Relaxed structures from a DFT study of the aqueous equilibrium [RuF(H2O)5]²⁺ ⇌ [RuF(OH)(H2O)4]⁺ + H⁺

They can include metastable forms and fragments. Learned potentials proposed many of the starting structures.

A dissolved species (1 F, 10 H, 5 O and 1 Ru atoms, charge +2, doublet), relaxed in B3LYP-D4 in a continuum of water:
17
pbc="F F F"
Ru 0.32 0.05 -0.095
F 2.202 0.305 -0.417
O -0.069 0.5 -2.047
O -1.7 -0.22 0.231
O 0.719 -0.395 1.855
O 0.49 -1.987 -0.546
O 0.144 2.086 0.351
H 0.406 0.235 2.529
H -2.006 -1.115 0.459
H -0.557 1.325 -2.218
H -0.002 -2.262 -1.341
H 1.004 2.544 0.327
H 1.412 -2.262 -0.704
H -2.158 0.404 0.821
H -0.467 -0.197 -2.599
H -0.23 2.279 1.23
H 0.492 -1.291 2.162

A dissolved species (1 F, 10 H, 5 O and 1 Ru atoms, charge +2, doublet), relaxed in B3LYP-D4 in a continuum of water:
17
pbc="F F F"
Ru -0.05 0.26 -0.267
F -0.011 1.917 -1.25
O 1.724 -0.335 -1.205
O 0.978 1.15 1.253
O -1.081 -0.618 -1.793
O -0.107 -1.519 0.774
O -1.876 0.826 0.582
H 2.321 0.404 -1.422
H 0.727 -2.003 0.906
H 0.506 1.282 2.095
H -0.635 -1.342 -2.27
H -2.178 1.695 0.261
H -0.592 -1.542 1.618
H -1.993 -0.906 -1.606
H 1.861 0.796 1.463
H -1.858 0.9 1.554
H 2.262 -0.966 -0.694

A dissolved species (1 F, 10 H, 5 O and 1 Ru atoms, charge +2, doublet), relaxed in B3LYP-D4 in a continuum of water:
17
pbc="F F F"
Ru -0.299 -0.232 0.077
F -1.604 -1.3 1.011
O -1.179 -0.716 -1.699
O 0.571 0.252 1.855
O 1.092 0.903 -0.941
O -1.581 1.419 0.19
O 0.924 -1.919 -0.124
H 1.089 1.866 -0.802
H 0.547 1.188 2.126
H 0.678 -2.643 0.479
H -2.226 1.362 0.917
H -1.592 0.011 -2.199
H 1.472 -0.08 2.023
H -0.652 -1.243 -2.327
H 1.87 -1.752 0.036
H 2.021 0.609 -0.926
H -1.131 2.275 0.303

A dissolved species (1 F, 10 H, 5 O and 1 Ru atoms, charge +2, doublet), relaxed in B3LYP-D4 in a continuum of water:
17
pbc="F F F"
Ru -0.306 -0.232 0.085
F -1.618 -1.264 1.049
O -1.166 -0.793 -1.678
O 0.546 0.323 1.853
O 1.092 0.867 -0.961
O -1.599 1.414 0.128
O 0.922 -1.922 -0.035
H 1.079 1.835 -0.863
H 1.441 -0.014 2.044
H 0.691 -2.611 0.613
H -2.15 1.456 0.93
H -0.636 -1.359 -2.269
H 0.535 1.271 2.079
H -1.567 -0.091 -2.221
H 1.87 -1.742 0.099
H 2.022 0.582 -0.917
H -1.156 2.279 0.066

A dissolved species (1 F, 10 H, 5 O and 1 Ru atoms, charge +2, doublet), relaxed in B3LYP-D4 in a continuum of water:
17
pbc="F F F"
Ru 0.067 -0.272 0.084
F 0.693 -2.051 0.478
O 1.613 -0.01 -1.22
O -0.62 1.634 -0.315
O -1.157 -1.05 -1.427
O -1.495 -0.494 1.378
O 1.3 0.475 1.599
H -0.808 -1.868 -1.823
H 1.39 0.14 -2.157
H 1.654 -0.228 2.174
H -0.969 1.82 -1.205
H -2.18 -1.14 1.127
H 0.866 1.111 2.196
H 2.293 0.642 -0.972
H -1.318 -0.444 -2.172
H -1.277 -0.648 2.315
H -0.053 2.384 -0.062

A dissolved species (1 F, 10 H, 5 O and 1 Ru atoms, charge +2, doublet), relaxed in B3LYP-D4 in a continuum of water:
17
pbc="F F F"
Ru 0.334 0.023 0.061
F 2.203 0.363 0.381
O 0.028 2.016 -0.25
O 0.706 -0.19 -1.989
O 0.651 -1.969 0.37
O -0.041 0.226 2.108
O -1.665 -0.361 -0.274
H -2.022 -0.167 -1.158
H 1.639 -0.039 -2.223
H -0.246 2.287 -1.145
H 0.519 -2.568 -0.388
H 0.756 0.483 2.607
H -0.718 0.888 2.333
H -2.309 -0.035 0.38
H 0.22 -2.373 1.144
H -0.541 2.487 0.386
H 0.486 -1.07 -2.344

A dissolved species (1 F, 10 H, 5 O and 1 Ru atoms, charge +2, doublet), relaxed in B3LYP-D4 in a continuum of water:
17
pbc="F F F"
Ru -0.167 -0.096 0.293
F -0.912 -0.511 2.021
O 0.975 -1.847 0.369
O 1.314 0.976 1.198
O -1.648 -1.176 -0.6
O -1.316 1.651 0.212
O 0.612 0.345 -1.566
H 1.328 1.937 1.037
H 0.612 1.277 -1.849
H -2.281 -0.698 -1.166
H 1.066 -2.206 1.27
H -1.823 1.804 1.03
H 2.228 0.65 1.106
H -1.973 1.663 -0.507
H 1.478 -0.032 -1.803
H -1.379 -1.983 -1.076
H 1.884 -1.754 0.031

A dissolved species (1 F, 10 H, 5 O and 1 Ru atoms, charge +2, doublet), relaxed in B3LYP-D4 in a continuum of water:
17
pbc="F F F"
Ru -0.085 -0.315 0.156
F -0.579 -1.885 1.159
O 0.131 -1.459 -1.519
O -0.302 0.821 1.835
O 1.922 -0.597 0.675
O -2.094 -0.039 -0.36
O 0.445 1.355 -0.935
H 1.021 -1.51 -1.913
H -0.502 -1.306 -2.243
H -1.031 1.467 1.853
H 0.495 1.265 2.18
H 2.1 -1.472 1.066
H 2.545 -0.51 -0.069
H -2.401 0.884 -0.316
H -2.706 -0.548 0.202
H 1.271 1.809 -0.69
H -0.231 2.04 -1.083

A dissolved species with 12 outer waters (1 F, 34 H, 17 O and 1 Ru atoms, charge +2, doublet), relaxed in B3LYP-D4 in a continuum of water:
53
pbc="F F F"
Ru -0.51 0.126 -0.7
F -0.516 1.629 -1.987
O 0.987 -0.895 -1.812
O 0.913 1.063 0.401
O -1.964 -0.795 -1.778
O -0.527 -1.433 0.621
O -2.044 1.088 0.349
H 1.736 -0.299 -2.122
H 0.364 -1.837 0.771
H 0.697 1.376 1.324
H -1.643 -1.522 -2.381
H -1.808 2.026 0.603
H -1 -1.222 1.478
H -2.782 -1.094 -1.274
H 1.847 0.707 0.389
H -2.197 0.609 1.206
H 1.423 -1.549 -1.215
O -4.157 -1.483 -0.508
H -4.166 -1.765 0.435
H -4.677 -2.151 -0.98
O -0.683 -2.447 -3.415
H 0.112 -2.03 -3.018
H -0.626 -3.385 -3.174
O -4.273 -2.164 2.201
H -5.133 -1.923 2.583
H -4.152 -3.1 2.427
O 0.386 2.079 2.801
H 1.158 2.49 3.218
H -0.071 1.57 3.514
O 3.379 0.087 0.207
H 3.478 0.304 -0.756
H 4.107 0.526 0.672
O -2.098 -0.532 2.488
H -2.895 -1.099 2.589
H -1.814 -0.202 3.37
O 1.687 3.02 -2.475
H 0.835 2.567 -2.26
H 1.882 3.573 -1.704
O -1.37 3.514 1.225
H -0.696 3.164 1.853
H -0.869 4.037 0.58
O -0.988 0.634 4.71
H -0.458 0.072 5.298
H -1.548 1.163 5.302
O 4.533 0.203 -4.654
H 4.282 -0.609 -5.124
H 5.48 0.095 -4.472
O 3.029 0.66 -2.402
H 2.655 1.575 -2.478
H 3.573 0.494 -3.209
O 1.999 -2.261 0.347
H 2.455 -3.106 0.472
H 2.67 -1.549 0.465

A dissolved species (1 F, 9 H, 5 O and 1 Ru atoms, charge +1, doublet), relaxed in B3LYP-D4 in a continuum of water:
16
pbc="F F F"
Ru -0.159 0.249 0.265
F -1.075 0.933 1.854
O 0.855 -0.653 -1.338
O 0.329 -1.5 1.4
O 1.637 1.155 0.904
O -1.966 -0.67 -0.292
O -0.513 1.828 -0.781
H 0.319 -0.847 -2.126
H 1.641 -0.174 -1.656
H 1.273 -1.723 1.47
H -0.126 -2.319 1.14
H 2.443 0.706 0.594
H 1.717 2.074 0.593
H -2.289 -0.421 -1.176
H -2.685 -0.435 0.322
H -1.4 1.8 -1.175

A dissolved species (1 F, 9 H, 5 O and 1 Ru atoms, charge +1, doublet), relaxed in B3LYP-D4 in a continuum of water:
16
pbc="F F F"
Ru 0.16 0.152 -0.325
F 0.713 0.418 -2.184
O -1.037 1.887 -0.424
O -0.572 -0.254 1.601
O 1.331 -1.594 -0.296
O -1.483 -1.004 -1.067
O 1.58 1.24 0.388
H 2.408 0.736 0.458
H -1.435 -1.963 -0.916
H 1.839 -1.698 -1.12
H -1.745 1.92 0.243
H 0.047 -0.706 2.201
H -0.909 0.516 2.091
H -0.516 2.698 -0.284
H 1.99 -1.619 0.42
H -2.371 -0.728 -0.785

A dissolved species (1 F, 9 H, 5 O and 1 Ru atoms, charge +1, doublet), relaxed in B3LYP-D4 in a continuum of water:
16
pbc="F F F"
Ru -0.031 0.053 -0.39
F -0.316 0.888 -2.138
O 0.164 -0.693 1.562
O -1.325 1.546 0.436
O 1.589 1.361 -0.1
O -1.696 -1.202 -0.72
O 1.088 -1.347 -1.094
H -0.165 -1.598 1.7
H 1.06 -0.669 1.94
H -2.105 1.228 0.922
H -0.901 2.208 1.009
H 1.762 1.896 -0.895
H 2.432 0.917 0.101
H -2.103 -1.546 0.094
H -1.462 -1.99 -1.243
H 2.009 -1.051 -1.183

A dissolved species (1 F, 9 H, 5 O and 1 Ru atoms, charge +1, doublet), relaxed in B3LYP-D4 in a continuum of water:
16
pbc="F F F"
Ru 0.226 0.211 0.246
F 1.542 0.7 1.609
O 1.814 -0.529 -0.917
O -1.184 -0.498 -1.14
O -1.329 0.932 1.478
O 0.082 -1.703 1.198
O 0.27 1.938 -0.605
H -0.804 -1.977 1.488
H 1.022 2.011 -1.217
H 2.676 -0.326 -0.51
H -0.904 -0.496 -2.072
H -2.193 0.515 1.314
H -1.477 1.887 1.357
H 0.45 -2.454 0.703
H 1.859 -0.155 -1.815
H -2.051 -0.057 -1.116

A dissolved species with 12 outer waters (1 F, 33 H, 17 O and 1 Ru atoms, charge +1, doublet), relaxed in B3LYP-D4 in a continuum of water:
52
pbc="F F F"
Ru 0.137 -0.307 -1.506
F 0.335 -0.533 -3.475
O -1.408 1.093 -1.858
O -0.15 -0.192 0.544
O 1.691 -1.701 -1.209
O -1.317 -1.814 -1.53
O 1.455 1.162 -1.443
H 2.34 0.864 -1.721
H -1.102 -2.669 -1.049
H 2.5 -1.371 -1.687
H -2.254 0.787 -1.444
H 0.589 0.316 0.988
H -1.023 0.138 0.917
H -1.171 1.97 -1.473
H 1.978 -1.731 -0.254
H -2.183 -1.482 -1.195
O -3.396 -0.272 -0.655
H -4.355 -0.259 -0.788
H -3.227 -0.033 0.291
O -0.788 -4.024 -0.173
H -0.515 -3.615 0.687
H 0.003 -4.478 -0.503
O 0.365 3.463 1.78
H 0.75 4.315 2.037
H 0.217 3.518 0.8
O 3.718 -0.45 -2.447
H 3.466 -0.455 -3.406
H 4.638 -0.747 -2.4
O 1.955 1.218 1.294
H 1.976 1.348 0.316
H 1.531 2.039 1.634
O -0.035 3.263 -0.902
H 0.69 2.634 -1.171
H 0.044 4.035 -1.482
O -0.08 -2.546 1.999
H -0.129 -1.736 1.444
H -0.762 -2.388 2.687
O -2.163 -1.642 3.672
H -2.947 -2.203 3.786
H -1.929 -1.356 4.57
O -2.093 2.842 2.835
H -1.218 3.132 2.476
H -2.727 3.509 2.529
O -2.411 0.385 1.753
H -2.367 1.287 2.167
H -2.387 -0.272 2.486
O 2.554 -0.487 -4.887
H 2.591 0.354 -5.367
H 1.684 -0.48 -4.414
O 2.583 -1.667 1.362
H 1.83 -2.055 1.849
H 2.516 -0.709 1.537
